Relaxed surfaces of GeTcW24Mo3As (P4mm)

Miller indices refer to the conventional cell with roughly a = 3.2 Å, c = 47.0 Å. A slab's termination, or an adsorbate's site, needn't be the most stable one. Unless it was free, the lattice is the bulk crystal's, which may come from another functional.

A (001) slab (1 As, 1 Ge, 3 Mo, 1 Tc and 24 W atoms), relaxed in r2SCAN with the first 24 atoms held:
30
Lattice="3.1736 0 0 0 3.1736 0 0 0 59.9517" pbc="T T F"
W 1.587 1.587 11.814
W 0 0 13.389
W 1.587 1.587 14.98
W 0 0 16.552
W 1.587 1.587 18.147
W 0 0 19.72
W 1.587 1.587 21.311
W 0 0 22.888
W 1.587 1.587 24.476
W 0 0 26.055
W 1.587 1.587 27.64
W 0 0 29.219
W 1.587 1.587 30.805
W 0 0 32.385
W 1.587 1.587 33.969
W 0 0 35.55
W 1.587 1.587 37.136
W 0 0 38.718
W 1.587 1.587 40.303
W 0 0 41.882
W 1.587 1.587 43.469
W 0 0 45.051
W 1.587 1.587 46.634
Mo 0 0 48.211
Ge 0 0 7.292
Tc 1.587 1.587 8.743
W 0 0 10.216
Mo 1.587 1.587 49.757
Mo 0 0 51.307
As 1.587 1.587 52.635

A (110) slab (5 As, 5 Ge, 15 Mo, 5 Tc and 120 W atoms), relaxed in r2SCAN:
150
Lattice="4.4882 0 0 0 47.0312 0 0 0 23.7164" pbc="T T F"
As 2.244 44.584 6.794
Ge 0 0.545 6.897
W 2.244 7.72 7.44
W 2.244 10.841 7.442
W 0 12.409 7.446
W 2.244 13.987 7.442
W 0 15.557 7.444
W 2.244 17.129 7.442
W 0 18.703 7.443
W 2.244 20.276 7.443
W 0 21.848 7.443
W 2.244 23.422 7.444
W 0 24.995 7.443
W 2.244 26.569 7.444
W 0 28.143 7.442
W 2.244 29.717 7.443
W 0 31.287 7.441
W 2.244 32.858 7.443
W 0 34.421 7.448
Tc 2.244 1.583 7.532
W 0 3.098 7.505
W 2.244 4.622 7.475
W 0 6.127 7.471
W 0 9.267 7.457
W 2.244 35.987 7.462
W 0 37.532 7.465
W 2.244 39.095 7.498
Mo 0 40.621 7.46
Mo 2.244 42.096 7.487
Mo 0 43.7 7.465
As 0 45.277 9.431
Ge 2.244 46.983 9.416
W 2.244 2.932 9.637
W 2.244 6.098 9.631
W 0 7.693 9.617
W 2.244 9.255 9.615
W 0 10.845 9.613
W 2.244 12.408 9.61
W 0 13.986 9.608
W 2.244 15.557 9.609
W 0 17.131 9.607
W 2.244 18.704 9.609
W 0 20.276 9.608
W 2.244 21.85 9.608
W 0 23.422 9.608
W 2.244 24.995 9.608
W 0 26.568 9.608
W 2.244 28.141 9.608
W 0 29.714 9.609
W 2.244 31.286 9.609
W 0 32.862 9.61
W 2.244 34.431 9.618
W 0 36.02 9.624
W 2.244 37.598 9.638
W 0 39.195 9.634
Mo 2.244 40.772 9.645
Mo 0 42.343 9.598
Mo 2.244 44.081 9.558
Tc 0 1.364 9.66
W 0 4.531 9.653
Tc 2.244 1.286 11.858
W 0 2.891 11.858
W 2.244 4.495 11.858
W 0 6.095 11.858
W 2.244 7.689 11.858
W 0 9.259 11.858
W 2.244 10.842 11.858
W 0 12.408 11.858
W 2.244 13.986 11.858
W 0 15.556 11.858
W 2.244 17.131 11.858
W 0 18.703 11.858
W 2.244 20.276 11.858
W 0 21.849 11.858
W 2.244 23.423 11.858
W 0 24.995 11.858
W 2.244 26.569 11.858
W 0 28.14 11.858
W 2.244 29.713 11.858
W 0 31.285 11.858
W 2.244 32.859 11.858
W 0 34.433 11.858
W 2.244 36.01 11.858
W 0 37.602 11.858
W 2.244 39.192 11.858
Mo 0 40.819 11.858
Mo 2.244 42.367 11.858
Mo 0 44.106 11.858
As 2.244 45.283 11.858
Ge 0 47.005 11.858
Tc 0 1.364 14.056
W 2.244 2.932 14.079
W 0 4.531 14.064
W 2.244 6.098 14.086
W 0 7.693 14.1
W 2.244 9.255 14.101
W 0 10.845 14.104
W 2.244 12.408 14.107
W 0 13.986 14.108
W 2.244 15.557 14.107
W 0 17.131 14.109
W 2.244 18.704 14.108
W 0 20.276 14.109
W 2.244 21.85 14.108
W 0 23.422 14.108
W 2.244 24.995 14.109
W 0 26.568 14.108
W 2.244 28.141 14.108
W 0 29.714 14.107
W 2.244 31.286 14.108
W 0 32.862 14.106
W 2.244 34.431 14.098
W 0 36.02 14.093
W 2.244 37.598 14.078
W 0 39.195 14.083
Mo 2.244 40.772 14.071
Mo 0 42.343 14.118
Mo 2.244 44.081 14.158
As 0 45.277 14.285
Ge 2.244 46.983 14.3
Tc 2.244 1.583 16.184
W 0 3.098 16.211
W 2.244 4.622 16.241
W 0 6.127 16.245
W 2.244 39.095 16.219
Mo 2.244 42.096 16.229
W 2.244 7.72 16.277
W 0 9.267 16.259
W 2.244 10.841 16.274
W 0 12.409 16.27
W 2.244 13.987 16.275
W 0 15.557 16.272
W 2.244 17.129 16.274
W 0 18.703 16.273
W 2.244 20.276 16.273
W 0 21.848 16.274
W 2.244 23.422 16.273
W 0 24.995 16.273
W 2.244 26.569 16.273
W 0 28.143 16.274
W 2.244 29.717 16.273
W 0 31.287 16.276
W 2.244 32.858 16.274
W 0 34.421 16.268
W 2.244 35.987 16.254
W 0 37.532 16.252
Mo 0 40.621 16.256
Mo 0 43.7 16.252
Ge 0 0.545 16.819
As 2.244 44.584 16.922

A (105) slab (4 As, 4 Ge, 12 Mo, 4 Tc and 96 W atoms), relaxed in r2SCAN with the first 40 atoms held:
120
Lattice="3.1736 0 0 0 49.636 0 0 0 25.8644" pbc="T T F"
W 0 3.667 11.38
W 1.587 8.683 11.397
W 0 13.682 11.409
W 1.587 18.692 11.425
W 0 23.696 11.438
Tc 1.587 48.32 11.373
W 1.587 28.705 11.454
W 0 33.708 11.467
W 1.587 38.719 11.483
Mo 0 43.778 11.515
W 1.587 1.667 12.379
W 0 6.664 12.391
W 1.587 11.68 12.408
W 0 16.682 12.421
W 1.587 21.691 12.437
W 0 26.695 12.45
W 1.587 31.705 12.466
W 0 36.711 12.48
Mo 1.587 41.634 12.466
Ge 0 46.585 12.462
W 1.587 4.668 13.392
W 0 9.666 13.403
W 1.587 14.679 13.42
W 0 19.681 13.433
W 1.587 24.689 13.448
As 1.587 44.354 13.384
W 0 49.342 13.392
W 0 29.696 13.463
W 1.587 34.705 13.478
Mo 0 39.706 13.491
W 0 2.653 14.387
W 1.587 7.668 14.404
W 0 12.667 14.416
W 1.587 17.677 14.432
W 0 22.681 14.445
Tc 1.587 47.305 14.38
W 1.587 27.69 14.461
W 0 32.694 14.474
W 1.587 37.704 14.49
Mo 0 42.764 14.522
As 1.587 46.601 7.211
W 0 1.706 7.597
W 1.587 6.639 7.583
W 0 11.634 7.594
W 1.587 16.646 7.61
W 0 21.651 7.625
W 1.587 26.658 7.64
W 0 31.663 7.653
W 1.587 36.665 7.668
Mo 0 41.667 7.685
W 0 4.727 8.382
W 1.587 9.753 8.395
W 0 14.76 8.413
W 1.587 19.765 8.427
W 0 24.771 8.441
W 1.587 29.778 8.457
W 0 34.782 8.47
W 1.587 39.779 8.513
Mo 0 45.01 8.521
Tc 1.587 49.443 8.485
Mo 1.587 42.712 9.347
Ge 0 47.579 9.26
W 1.587 2.718 9.368
W 0 7.698 9.373
W 1.587 12.71 9.387
W 0 17.717 9.403
W 1.587 22.723 9.416
W 0 27.73 9.432
W 1.587 32.736 9.445
W 0 37.738 9.462
W 0 0.684 10.395
W 1.587 5.687 10.398
W 0 10.684 10.415
W 1.587 15.693 10.429
W 0 20.698 10.444
As 1.587 45.46 10.354
W 1.587 25.704 10.458
W 0 30.71 10.473
W 1.587 35.717 10.49
Mo 0 40.721 10.496
W 1.587 0.64 15.381
W 0 5.653 15.378
W 1.587 10.662 15.397
W 0 15.668 15.412
W 1.587 20.674 15.426
W 0 25.68 15.44
Ge 0 45.489 15.438
W 1.587 30.687 15.455
W 0 35.689 15.462
Mo 1.587 40.655 15.476
W 1.587 3.634 16.416
W 0 8.635 16.425
W 1.587 13.642 16.438
W 0 18.649 16.454
W 1.587 23.655 16.467
W 0 28.66 16.483
W 1.587 33.668 16.496
Mo 0 38.65 16.515
W 0 48.232 16.48
As 1.587 43.408 16.637
Tc 1.587 46.092 17.222
W 0 1.565 17.365
W 1.587 6.588 17.399
W 0 11.593 17.412
W 1.587 16.601 17.429
W 0 21.607 17.443
Mo 0 41.522 17.446
W 1.587 26.611 17.457
W 0 31.615 17.471
W 1.587 36.623 17.472
W 0 4.7 18.203
W 1.587 9.709 18.218
W 0 14.715 18.23
W 1.587 19.721 18.245
W 1.587 49.29 18.181
W 0 24.725 18.26
W 1.587 29.732 18.276
W 0 34.742 18.282
Mo 1.587 39.642 18.314
Ge 0 44.57 18.627

A (111) slab (5 As, 5 Ge, 15 Mo, 5 Tc and 120 W atoms), relaxed in r2SCAN with the first 56 atoms held:
150
Lattice="4.4882 0 0 2.2441 47.0847 0 0 0 25.8611" pbc="T T F"
W 2.244 26.348 10.879
W 4.488 27.927 10.955
W 2.244 29.511 11.03
W 4.488 31.091 11.106
W 2.244 32.674 11.181
W 4.488 34.251 11.256
W 2.244 35.837 11.332
W 4.488 37.417 11.407
W 2.244 38.998 11.483
Mo 4.488 40.573 11.558
Mo 2.244 42.072 11.63
Mo 4.488 43.797 11.712
As 2.244 44.939 11.766
Tc 4.488 0.966 11.915
Ge 4.488 46.756 11.853
W 2.244 2.578 11.992
W 4.488 4.11 12.065
W 2.244 5.684 12.14
W 4.488 7.274 12.216
W 2.244 8.843 12.291
W 4.488 10.437 12.367
W 2.244 12.008 12.442
W 4.488 13.597 12.518
W 2.244 15.172 12.593
W 4.488 16.758 12.668
W 2.244 18.335 12.744
W 4.488 19.919 12.819
W 2.244 21.496 12.894
W 4.488 23.081 12.97
W 2.244 24.659 13.045
W 4.488 26.241 13.121
W 2.244 27.82 13.196
W 4.488 29.404 13.272
W 2.244 30.984 13.347
W 4.488 32.567 13.423
W 2.244 34.144 13.498
W 4.488 35.73 13.574
W 2.244 37.31 13.649
W 4.488 38.892 13.724
Mo 2.244 40.467 13.8
Mo 4.488 41.965 13.871
Mo 2.244 43.69 13.953
As 4.488 44.832 14.008
Ge 2.244 46.65 14.095
Tc 2.244 0.859 14.156
W 4.488 2.471 14.233
W 2.244 4.003 14.306
W 4.488 5.577 14.382
W 2.244 7.167 14.457
W 4.488 8.736 14.532
W 2.244 10.33 14.608
W 4.488 11.901 14.683
W 2.244 13.49 14.759
W 4.488 15.065 14.834
W 2.244 16.651 14.91
W 4.488 18.228 14.985
Ge 2.242 0.281 7.062
Tc 4.486 1.368 7.643
W 2.244 2.87 7.639
W 4.488 4.421 7.687
W 2.244 5.935 7.75
W 4.489 7.536 7.808
W 2.244 9.089 7.9
W 4.488 10.668 7.965
W 2.244 12.238 8.045
W 4.488 13.82 8.117
W 2.244 15.395 8.195
W 4.488 16.972 8.269
W 2.244 18.55 8.346
W 4.489 20.13 8.421
W 2.244 21.71 8.498
W 4.488 23.291 8.574
W 2.243 24.872 8.649
W 4.488 26.454 8.726
As 4.489 44.491 8.663
W 2.244 28.036 8.799
W 4.488 29.614 8.874
W 2.244 31.192 8.947
W 4.488 32.767 9.021
W 2.244 34.334 9.092
W 4.488 35.903 9.174
W 2.243 37.464 9.246
W 4.488 39.04 9.36
Mo 2.245 40.592 9.386
Ge 2.244 46.687 9.442
Mo 4.488 42.088 9.512
Mo 2.245 43.804 9.561
Tc 2.243 1.205 9.763
W 4.488 2.665 9.766
W 2.244 4.277 9.845
W 4.489 5.817 9.908
W 2.244 7.412 9.974
W 4.488 8.969 10.053
W 2.244 10.561 10.127
W 4.488 12.127 10.201
W 2.244 13.712 10.275
W 4.488 15.288 10.351
W 2.244 16.868 10.425
W 4.488 18.448 10.502
W 2.244 20.027 10.576
W 4.488 21.608 10.652
W 2.244 23.187 10.727
W 4.488 24.768 10.803
W 2.244 19.808 15.063
W 4.488 21.389 15.137
W 2.244 22.968 15.213
W 4.488 24.548 15.288
W 2.244 26.127 15.363
W 4.488 27.706 15.438
W 2.244 29.284 15.513
W 4.489 30.861 15.588
W 2.244 32.438 15.662
W 4.488 34.01 15.734
W 2.244 35.591 15.808
W 4.488 37.163 15.878
W 2.244 38.748 15.958
Mo 4.488 40.309 16.036
Mo 2.245 41.869 16.126
Tc 4.489 0.906 16.225
Mo 4.489 43.511 16.261
W 2.244 2.43 16.38
As 2.245 44.795 16.412
W 4.488 3.977 16.476
W 2.245 5.494 16.534
W 4.488 7.092 16.633
W 2.244 8.646 16.682
W 4.488 10.231 16.771
W 2.245 11.802 16.836
Ge 4.489 46.89 16.823
W 4.489 13.388 16.916
W 2.244 14.963 16.988
W 4.489 16.544 17.066
W 2.245 18.125 17.139
W 4.489 19.705 17.217
W 2.245 21.285 17.293
W 4.488 22.864 17.368
W 2.243 24.443 17.444
W 4.488 26.023 17.518
W 2.245 27.6 17.595
W 4.488 29.179 17.67
W 2.245 30.753 17.747
W 4.488 32.327 17.823
W 2.244 33.891 17.898
W 4.489 35.453 17.97
W 2.244 36.994 18.047
W 4.488 38.552 18.099
Mo 2.244 40.072 18.202
Mo 4.489 41.562 18.264
Mo 2.245 43.119 18.325
As 4.49 44.053 19.013

A (104) slab (4 As, 4 Ge, 12 Mo, 4 Tc and 96 W atoms), relaxed in r2SCAN with the first 44 atoms held:
120
Lattice="3.1736 0 0 0 48.7143 0 0 0 26.915" pbc="T T F"
W 1.587 8.33 11.32
W 0 26.373 11.259
Mo 0 39.423 11.494
W 0 3.323 11.612
W 1.587 21.378 11.554
W 0 16.378 11.848
W 1.587 34.431 11.79
Tc 1.587 47.063 11.913
W 1.587 11.385 12.144
W 0 29.43 12.084
Mo 0 42.539 12.335
W 0 6.376 12.436
W 1.587 24.433 12.379
W 1.587 37.487 12.615
W 1.587 1.388 12.733
W 0 19.433 12.673
W 0 32.485 12.909
W 1.587 14.44 12.969
Ge 0 45.399 13.107
W 1.587 27.49 13.204
W 0 9.435 13.262
Mo 1.587 40.458 13.417
W 0 22.49 13.498
W 1.587 4.446 13.558
W 0 35.545 13.735
W 1.587 17.495 13.793
W 0 48.208 13.865
W 1.587 30.547 14.029
W 0 12.494 14.087
As 1.587 43.229 14.165
W 0 25.546 14.323
W 1.587 7.503 14.384
W 1.587 20.551 14.618
Mo 0 38.596 14.558
W 0 2.496 14.676
W 0 15.551 14.912
W 1.587 33.604 14.854
Tc 1.587 46.236 14.977
W 0 28.603 15.148
W 1.587 10.558 15.208
W 1.587 23.606 15.443
Mo 0 41.712 15.399
W 0 5.549 15.5
W 1.587 36.66 15.679
W 1.587 5.998 7.629
W 0 24.043 7.569
W 0 37.12 7.822
W 1.587 19.087 7.878
As 1.587 45.17 7.896
W 0 1.097 7.963
W 1.587 32.139 8.1
W 0 14.098 8.157
W 1.587 9.158 8.438
W 0 27.194 8.373
W 1.587 22.246 8.493
W 0 4.183 8.552
Mo 0 40.239 8.589
W 1.587 35.294 8.745
W 0 17.255 8.791
W 0 30.316 9.018
Tc 1.587 47.982 8.961
W 1.587 12.277 9.076
Mo 0 43.594 9.234
W 0 7.23 9.336
W 1.587 25.281 9.278
W 1.587 38.326 9.532
W 0 20.265 9.597
W 1.587 2.233 9.659
W 0 33.321 9.83
W 1.587 15.28 9.89
Ge 0 46.191 9.896
W 1.587 28.324 10.108
W 0 10.276 10.167
Mo 1.587 41.329 10.203
W 1.587 5.264 10.506
W 0 23.306 10.452
W 0 36.363 10.696
W 0 0.278 10.824
W 1.587 18.319 10.753
W 0 13.318 11.037
W 1.587 31.367 10.985
As 1.587 44.111 11.05
W 0 18.613 15.724
W 1.587 0.556 15.797
W 1.587 13.612 16.009
W 0 31.661 15.952
Ge 0 44.492 16.142
W 1.587 26.671 16.248
W 0 8.624 16.307
Mo 1.587 39.678 16.487
W 0 21.655 16.596
W 1.587 3.609 16.664
W 0 34.697 16.821
W 1.587 16.652 16.871
W 0 47.291 17.014
W 1.587 29.711 17.105
W 0 11.666 17.165
W 0 24.698 17.423
As 1.587 42.463 17.435
W 1.587 6.65 17.483
W 0 1.585 17.723
W 1.587 19.657 17.684
Mo 0 37.708 17.668
W 1.587 32.712 17.915
Tc 1.587 45.2 17.885
W 0 14.675 17.971
W 0 27.731 18.208
W 1.587 9.688 18.266
W 1.587 22.781 18.329
W 0 4.738 18.392
Mo 0 40.664 18.443
W 0 17.833 18.602
W 1.587 35.83 18.556
W 1.587 48.451 18.653
W 0 30.889 18.834
W 1.587 12.845 18.886
W 1.587 25.934 19.133
W 0 7.886 19.19
Mo 1.587 38.9 19.392
Ge 0 43.739 19.352

A (112) slab (5 As, 5 Ge, 15 Mo, 5 Tc and 120 W atoms), relaxed in r2SCAN with the first 64 atoms held:
150
Lattice="4.4882 0 0 0 47.2449 0 0 0 27.9709" pbc="T T F"
W 2.244 21.104 11.68
As 2.244 44.574 11.665
W 0 22.682 11.83
Ge 0 46.385 11.838
Tc 2.244 0.429 11.961
W 2.244 24.255 11.98
W 0 2.036 12.114
W 0 25.832 12.131
W 2.244 3.564 12.26
W 2.244 27.406 12.281
W 0 5.132 12.41
W 0 28.985 12.432
W 2.244 6.716 12.561
W 2.244 30.559 12.582
W 0 8.28 12.71
W 0 32.137 12.733
W 2.244 9.869 12.862
W 2.244 33.709 12.883
W 0 11.434 13.011
W 0 35.289 13.033
W 2.244 13.018 13.162
W 2.244 36.864 13.184
W 0 14.588 13.312
W 0 38.44 13.334
W 2.244 16.169 13.463
Mo 2.244 40.01 13.484
W 0 17.74 13.613
Mo 0 41.503 13.626
W 2.244 19.318 13.764
Mo 2.244 43.222 13.79
W 0 20.891 13.914
As 0 44.36 13.899
W 2.244 22.469 14.064
Ge 2.244 46.172 14.072
Tc 0 0.216 14.195
W 0 24.042 14.214
W 2.244 1.823 14.348
W 2.244 25.619 14.365
W 0 3.35 14.494
W 0 27.193 14.515
W 2.244 4.919 14.644
W 2.244 28.772 14.666
W 0 6.503 14.795
W 0 30.346 14.816
W 2.244 8.067 14.944
W 2.244 31.924 14.966
W 0 9.655 15.096
W 0 33.496 15.117
W 2.244 11.221 15.245
W 2.244 35.076 15.267
W 0 12.805 15.396
W 0 36.651 15.418
W 2.244 14.374 15.546
W 2.244 38.227 15.568
W 0 15.955 15.697
Mo 0 39.796 15.718
W 2.244 17.527 15.847
Mo 2.244 41.29 15.86
W 0 19.105 15.998
Mo 0 43.009 16.024
W 2.244 20.677 16.148
As 2.244 44.147 16.133
W 0 22.256 16.298
Ge 0 45.958 16.306
Ge 0 0.196 6.824
Tc 2.244 1.062 7.664
W 0 2.584 7.794
W 2.244 4.116 7.906
W 0 5.622 8.04
W 2.244 7.212 8.17
W 0 8.752 8.337
W 2.244 10.318 8.473
W 0 11.878 8.627
W 2.244 13.453 8.776
W 0 15.019 8.93
W 2.244 16.591 9.08
W 0 18.164 9.232
W 2.244 19.74 9.381
W 0 21.315 9.533
Ge 2.244 46.563 9.505
W 2.244 22.889 9.684
Tc 0 0.755 9.834
W 0 24.464 9.832
W 2.244 2.235 9.872
W 2.244 26.038 9.984
W 0 3.844 10.059
W 0 27.612 10.131
W 2.244 5.381 10.19
W 0 6.968 10.332
W 2.244 29.189 10.284
W 0 30.759 10.433
W 2.244 8.52 10.481
W 0 10.105 10.631
W 2.244 32.338 10.587
W 0 33.901 10.729
W 2.244 11.666 10.778
W 0 13.242 10.928
W 2.244 35.477 10.884
W 0 37.029 11.025
W 2.244 14.812 11.079
W 0 16.387 11.228
W 2.244 38.605 11.215
Mo 0 40.129 11.3
W 2.244 17.959 11.379
W 0 19.532 11.528
Mo 2.244 41.647 11.481
Mo 0 43.256 11.72
Tc 2.244 0.15 16.218
W 2.244 23.826 16.45
W 0 1.61 16.492
W 0 25.399 16.599
W 2.244 3.185 16.657
W 2.244 26.971 16.748
W 0 4.698 16.785
W 0 28.544 16.898
W 2.244 6.303 16.959
W 2.244 30.114 17.048
W 0 7.86 17.086
W 2.244 9.447 17.247
W 0 31.686 17.198
W 2.244 33.251 17.343
W 0 11.017 17.388
W 2.244 12.601 17.545
W 0 34.828 17.491
W 2.244 36.392 17.631
W 0 14.173 17.693
W 2.244 15.747 17.847
W 0 37.978 17.782
Mo 2.244 39.509 17.924
W 0 17.322 17.994
W 2.244 18.894 18.146
Mo 0 41.092 18.139
W 0 20.47 18.294
Mo 2.244 42.627 18.273
W 2.244 22.043 18.444
As 0 43.942 18.534
W 0 23.618 18.597
W 2.244 25.194 18.746
W 0 26.767 18.897
W 2.244 28.336 19.049
W 0 29.902 19.203
W 2.244 31.463 19.355
W 0 33.017 19.502
W 2.244 34.568 19.644
W 0 36.106 19.783
W 2.244 37.659 19.91
Mo 0 39.194 20.069
Mo 2.244 40.66 20.234
Mo 0 42.206 20.427
As 2.244 42.981 21.273

A (112) slab (5 As, 5 Ge, 15 Mo, 5 Tc and 120 W atoms), relaxed in r2SCAN with the first 54 atoms held:
150
Lattice="4.4882 0 0 0 47.2449 0 0 0 25.7591" pbc="T T F"
W 0 13.231 10.936
W 0 37.077 10.957
W 2.244 14.801 11.086
W 2.244 38.653 11.108
W 0 16.382 11.237
Mo 0 40.223 11.257
W 2.244 17.953 11.387
Mo 2.244 41.716 11.4
W 0 19.531 11.537
Mo 0 43.436 11.564
W 2.244 21.104 11.687
As 2.244 44.574 11.673
W 0 22.682 11.838
Ge 0 46.385 11.846
Tc 2.244 0.429 11.969
W 2.244 24.255 11.988
W 0 2.036 12.122
W 0 25.832 12.138
W 2.244 3.564 12.268
W 2.244 27.406 12.289
W 0 5.132 12.417
W 0 28.985 12.439
W 2.244 6.716 12.569
W 2.244 30.559 12.59
W 0 8.28 12.718
W 0 32.137 12.74
W 2.244 9.869 12.869
W 2.244 33.709 12.89
W 0 11.434 13.019
W 0 35.289 13.041
W 2.244 13.018 13.17
W 2.244 36.864 13.191
W 0 14.588 13.32
W 0 38.44 13.342
W 2.244 16.169 13.471
Mo 2.244 40.01 13.491
W 0 17.74 13.621
Mo 0 41.503 13.634
W 2.244 19.318 13.771
Mo 2.244 43.222 13.798
W 0 20.891 13.921
As 0 44.36 13.907
W 2.244 22.469 14.072
Ge 2.244 46.172 14.08
Tc 0 0.216 14.203
W 0 24.042 14.222
W 2.244 1.823 14.356
W 2.244 25.619 14.372
W 0 3.35 14.502
W 0 27.193 14.523
W 2.244 4.919 14.651
W 2.244 28.772 14.673
W 0 6.503 14.802
W 0 30.346 14.824
Ge 0 47.21 7.098
W 0 23.286 7.58
Tc 2.244 1.034 7.723
W 2.244 24.765 7.664
W 0 2.533 7.787
W 0 26.339 7.779
W 2.244 4.082 7.908
W 2.244 27.859 7.895
W 0 5.59 8.044
W 0 29.428 8.046
W 2.244 7.187 8.175
W 2.244 30.969 8.194
W 0 8.729 8.338
W 0 32.543 8.355
W 2.244 10.297 8.478
W 2.244 34.103 8.5
As 0 44.278 8.538
W 0 11.863 8.634
W 0 35.674 8.661
W 2.244 13.438 8.786
W 2.244 37.229 8.802
W 0 15.022 8.942
W 0 38.8 8.993
W 2.244 16.595 9.098
Mo 2.244 40.351 9.086
W 0 18.186 9.253
Mo 0 41.842 9.285
W 2.244 19.755 9.384
Mo 2.244 43.549 9.414
Ge 2.244 46.428 9.435
W 0 21.336 9.477
W 2.244 22.865 9.547
Tc 0 0.769 9.831
W 0 24.489 9.764
W 2.244 2.228 9.904
W 2.244 26.059 9.908
W 0 3.834 10.057
W 0 27.648 10.059
W 2.244 5.367 10.194
W 2.244 29.209 10.206
W 0 6.959 10.334
W 0 30.787 10.359
W 2.244 8.51 10.487
W 2.244 32.352 10.505
W 0 10.096 10.637
W 0 33.924 10.66
W 2.244 11.656 10.786
W 2.244 35.5 10.808
W 2.244 8.069 14.95
W 2.244 31.908 14.971
W 0 9.649 15.102
W 0 33.473 15.118
W 2.244 11.217 15.251
W 2.244 35.047 15.268
W 0 12.787 15.401
W 0 36.614 15.412
W 2.244 14.363 15.553
W 2.244 38.192 15.566
W 0 15.924 15.7
Mo 0 39.748 15.718
W 2.244 17.514 15.851
Mo 2.244 41.3 15.881
W 0 19.083 15.996
Mo 0 42.938 16.093
W 2.244 20.709 16.212
Tc 2.244 0.163 16.271
W 0 22.236 16.282
As 2.244 44.209 16.306
W 2.244 23.816 16.375
W 0 1.678 16.499
W 0 25.387 16.506
W 2.244 3.216 16.668
W 2.244 26.977 16.661
W 0 4.729 16.797
W 0 28.553 16.818
Ge 0 46.279 16.81
W 2.244 6.319 16.969
W 2.244 30.134 16.974
W 0 7.869 17.09
W 0 31.702 17.13
W 2.244 9.457 17.258
W 2.244 33.26 17.279
W 0 11.02 17.394
W 0 34.811 17.424
W 2.244 12.605 17.562
W 2.244 36.341 17.572
W 0 14.144 17.709
W 0 37.895 17.696
W 2.244 15.717 17.863
Mo 2.244 39.406 17.872
W 0 17.236 17.982
Mo 0 40.893 18.002
W 2.244 18.81 18.095
Mo 2.244 42.446 18.138
W 0 20.285 18.181
As 0 43.348 18.868

A (113) slab (5 As, 5 Ge, 15 Mo, 5 Tc and 120 W atoms), relaxed in r2SCAN with the first 90 atoms held:
150
Lattice="4.4882 0 0 2.2441 47.5106 0 0 0 30.0324" pbc="T T F"
W 4.488 14.082 11.79
W 2.244 30.07 11.812
Ge 4.488 45.913 11.813
W 2.244 15.654 12.015
W 4.488 31.639 12.037
Tc 2.244 47.196 11.996
W 2.244 1.283 12.225
W 4.488 17.217 12.239
W 2.244 33.202 12.26
W 4.488 2.802 12.443
W 2.244 18.786 12.464
W 4.488 34.774 12.485
W 2.244 4.361 12.666
W 4.488 20.35 12.688
W 2.244 36.34 12.709
W 4.488 5.936 12.891
W 2.244 21.92 12.912
W 4.488 37.907 12.934
W 2.244 7.492 13.114
W 4.488 23.484 13.136
Mo 2.244 39.468 13.157
W 4.488 9.071 13.34
W 2.244 25.052 13.361
Mo 4.488 40.953 13.37
W 2.244 10.628 13.563
W 4.488 26.617 13.585
Mo 2.244 42.663 13.615
W 4.488 12.203 13.788
W 2.244 28.187 13.809
As 4.488 43.794 13.777
W 2.244 13.764 14.012
W 4.488 29.752 14.033
Ge 2.244 45.595 14.034
W 4.488 15.336 14.237
Tc 4.488 46.878 14.218
W 2.244 31.321 14.258
W 4.488 0.965 14.447
W 2.244 16.899 14.461
W 4.488 32.884 14.482
W 2.244 2.484 14.664
W 4.488 18.468 14.685
W 2.244 34.456 14.707
W 4.488 4.043 14.887
W 2.244 20.032 14.909
W 4.488 36.022 14.931
W 2.244 5.618 15.113
W 4.488 21.602 15.134
W 2.244 37.589 15.155
W 4.488 7.174 15.335
W 2.244 23.166 15.358
Mo 4.488 39.15 15.379
W 2.244 8.753 15.562
W 4.488 24.734 15.582
Mo 2.244 40.635 15.591
W 4.488 10.31 15.784
W 2.244 26.299 15.806
Mo 4.488 42.345 15.836
W 2.244 11.885 16.01
W 4.488 27.869 16.031
As 2.244 43.476 15.998
W 4.488 13.446 16.233
W 2.244 29.434 16.255
Ge 4.488 45.277 16.256
Tc 2.244 46.56 16.439
W 2.244 15.018 16.458
W 4.488 31.003 16.48
W 2.244 0.647 16.668
W 4.488 16.581 16.682
W 2.244 32.566 16.703
W 4.488 2.166 16.886
W 2.244 18.15 16.907
W 4.488 34.138 16.928
W 2.244 3.725 17.109
W 4.488 19.714 17.13
W 2.244 35.704 17.152
W 4.488 5.3 17.334
W 2.244 21.284 17.355
W 4.488 37.271 17.377
W 2.244 6.856 17.557
W 4.488 22.848 17.579
Mo 2.244 38.832 17.6
W 4.488 8.436 17.783
W 2.244 24.416 17.804
Mo 4.488 40.317 17.813
W 2.244 9.992 18.006
W 4.488 25.981 18.028
Mo 2.244 42.027 18.058
W 4.488 11.567 18.231
As 4.488 43.158 18.219
W 2.244 27.551 18.252
Ge 4.488 47.273 6.805
Tc 4.488 0.572 7.702
W 2.244 2.087 7.919
W 4.488 3.601 8.111
W 2.244 5.086 8.314
W 4.488 6.654 8.525
W 2.244 8.177 8.764
W 4.488 9.73 8.976
W 2.244 11.279 9.202
W 4.488 12.844 9.426
Ge 2.244 46.307 9.486
W 2.244 14.4 9.654
Tc 2.244 0.152 9.826
W 4.488 15.962 9.878
W 4.488 1.614 9.979
W 2.244 17.526 10.103
W 2.244 3.197 10.261
W 4.488 19.091 10.327
W 4.488 4.731 10.459
W 2.244 20.657 10.553
W 2.244 6.302 10.678
W 4.488 22.224 10.779
W 4.488 7.844 10.9
W 2.244 23.795 11.003
W 2.244 9.415 11.126
W 4.488 25.367 11.229
W 4.488 10.965 11.343
W 2.244 26.94 11.447
W 2.244 12.531 11.567
W 4.488 28.506 11.666
W 2.244 13.13 18.377
W 4.488 29.1 18.474
W 4.488 14.694 18.596
W 2.244 30.662 18.697
W 2.244 16.267 18.814
W 4.488 32.213 18.914
W 4.488 17.837 19.04
W 2.244 33.779 19.137
W 2.244 19.408 19.264
W 4.488 35.326 19.352
W 4.488 20.975 19.489
W 2.244 36.902 19.579
W 2.244 22.542 19.715
Mo 4.488 38.417 19.785
W 4.488 24.107 19.939
Mo 2.244 39.985 20.091
W 2.244 25.671 20.164
Mo 4.488 41.462 20.35
W 4.488 27.23 20.391
W 2.244 28.785 20.619
As 2.244 42.757 20.629
W 4.488 30.34 20.842
W 2.244 31.883 21.062
W 4.489 33.422 21.28
W 2.244 34.947 21.491
W 4.488 36.483 21.695
Mo 2.244 38.001 21.921
Mo 4.488 39.449 22.17
Mo 2.244 40.994 22.443
As 4.489 41.692 23.36
